Relaxed structures: Fm-3m MgO(100) on 4H SiC(10-10)

7 cells of MgO(100) on 2 of SiC(10-10), with [011] along [1-210]; the film is strained by +3.9% and −2.8% in the plane and −0.2% along its normal. The learned potential PET-MAD placed the film on the substrate, for up to three pairs of terminations. DFT then relaxed up to 6 Å on each side of the interface, with the rest of the substrate held and the rest of the film rigid, and the same atoms of each slab alone.

The strained slab of Fm-3m MgO(100) alone (63 Mg and 63 O atoms), relaxed in r2SCAN+rVV10:
126
Lattice="3.074 0 0 0 20.1256 0 0 0 30.24" pbc="T T F"
O 1.573 1.115 6.733
O 1.573 3.99 6.733
O 1.573 6.865 6.733
O 1.573 9.74 6.733
O 1.573 12.615 6.733
O 1.573 15.49 6.733
O 1.573 18.365 6.733
Mg 0.036 2.553 6.774
Mg 0.036 5.428 6.774
Mg 0.036 8.303 6.774
Mg 0.036 11.178 6.774
Mg 0.036 14.053 6.774
Mg 0.036 16.928 6.774
Mg 0.036 19.803 6.774
Mg 1.573 1.115 8.844
Mg 1.573 3.99 8.844
Mg 1.573 6.865 8.844
Mg 1.573 9.74 8.844
Mg 1.573 12.615 8.844
Mg 1.573 15.49 8.844
Mg 1.573 18.366 8.844
O 0.036 2.553 8.851
O 0.036 5.428 8.851
O 0.036 8.303 8.851
O 0.036 11.178 8.851
O 0.036 14.053 8.851
O 0.036 16.928 8.851
O 0.036 19.803 8.851
O 1.573 1.115 10.94
Mg 0.036 2.553 10.941
O 1.573 3.99 10.94
Mg 0.036 5.428 10.941
O 1.573 6.865 10.94
Mg 0.036 8.303 10.941
O 1.573 9.74 10.94
Mg 0.036 11.178 10.941
O 1.573 12.615 10.94
Mg 0.036 14.053 10.941
O 1.573 15.49 10.94
Mg 0.036 16.928 10.941
O 1.573 18.366 10.94
Mg 0.036 19.803 10.941
Mg 1.573 1.115 13.032
O 0.036 2.553 13.032
Mg 1.573 3.99 13.032
O 0.036 5.428 13.032
Mg 1.573 6.865 13.032
O 0.036 8.303 13.032
Mg 1.573 9.74 13.032
O 0.036 11.178 13.032
Mg 1.573 12.615 13.032
O 0.036 14.053 13.032
Mg 1.573 15.49 13.032
O 0.036 16.928 13.032
Mg 1.573 18.365 13.032
O 0.036 19.803 13.032
O 1.573 1.115 15.12
Mg 0.036 2.553 15.12
O 1.573 3.99 15.12
Mg 0.036 5.428 15.12
O 1.573 6.865 15.12
Mg 0.036 8.303 15.12
O 1.573 9.74 15.12
Mg 0.036 11.178 15.12
O 1.573 12.615 15.12
Mg 0.036 14.053 15.12
O 1.573 15.49 15.12
Mg 0.036 16.928 15.12
O 1.573 18.365 15.12
Mg 0.036 19.803 15.12
Mg 1.573 1.115 17.209
O 0.036 2.553 17.209
Mg 1.573 3.99 17.209
O 0.036 5.428 17.209
Mg 1.573 6.865 17.209
O 0.036 8.303 17.209
Mg 1.573 9.74 17.209
O 0.036 11.178 17.209
Mg 1.573 12.615 17.209
O 0.036 14.053 17.209
Mg 1.573 15.49 17.209
O 0.036 16.928 17.209
Mg 1.573 18.365 17.209
O 0.036 19.803 17.209
O 1.572 1.115 19.282
Mg 0.034 2.552 19.299
O 1.572 3.99 19.282
Mg 0.034 5.427 19.299
O 1.572 6.865 19.282
Mg 0.034 8.302 19.299
O 1.572 9.74 19.282
Mg 0.034 11.177 19.299
O 1.572 12.615 19.282
Mg 0.034 14.052 19.299
O 1.572 15.49 19.282
Mg 0.034 16.927 19.299
O 1.572 18.365 19.282
Mg 0.034 19.803 19.299
Mg 1.571 1.115 21.385
O 0.034 2.552 21.367
Mg 1.571 3.99 21.385
O 0.034 5.427 21.367
Mg 1.571 6.865 21.385
O 0.034 8.302 21.367
Mg 1.571 9.74 21.385
O 0.034 11.177 21.367
Mg 1.571 12.615 21.385
O 0.034 14.053 21.367
Mg 1.571 15.49 21.385
O 0.034 16.928 21.367
Mg 1.571 18.365 21.385
O 0.034 19.803 21.367
O 1.572 1.115 23.482
Mg 0.034 2.552 23.464
O 1.572 3.99 23.482
Mg 0.034 5.428 23.464
O 1.572 6.865 23.482
Mg 0.034 8.303 23.464
O 1.572 9.741 23.482
Mg 0.034 11.178 23.464
O 1.572 12.616 23.482
Mg 0.034 14.053 23.464
O 1.572 15.491 23.482
Mg 0.034 16.928 23.464
O 1.572 18.366 23.482
Mg 0.034 19.803 23.464
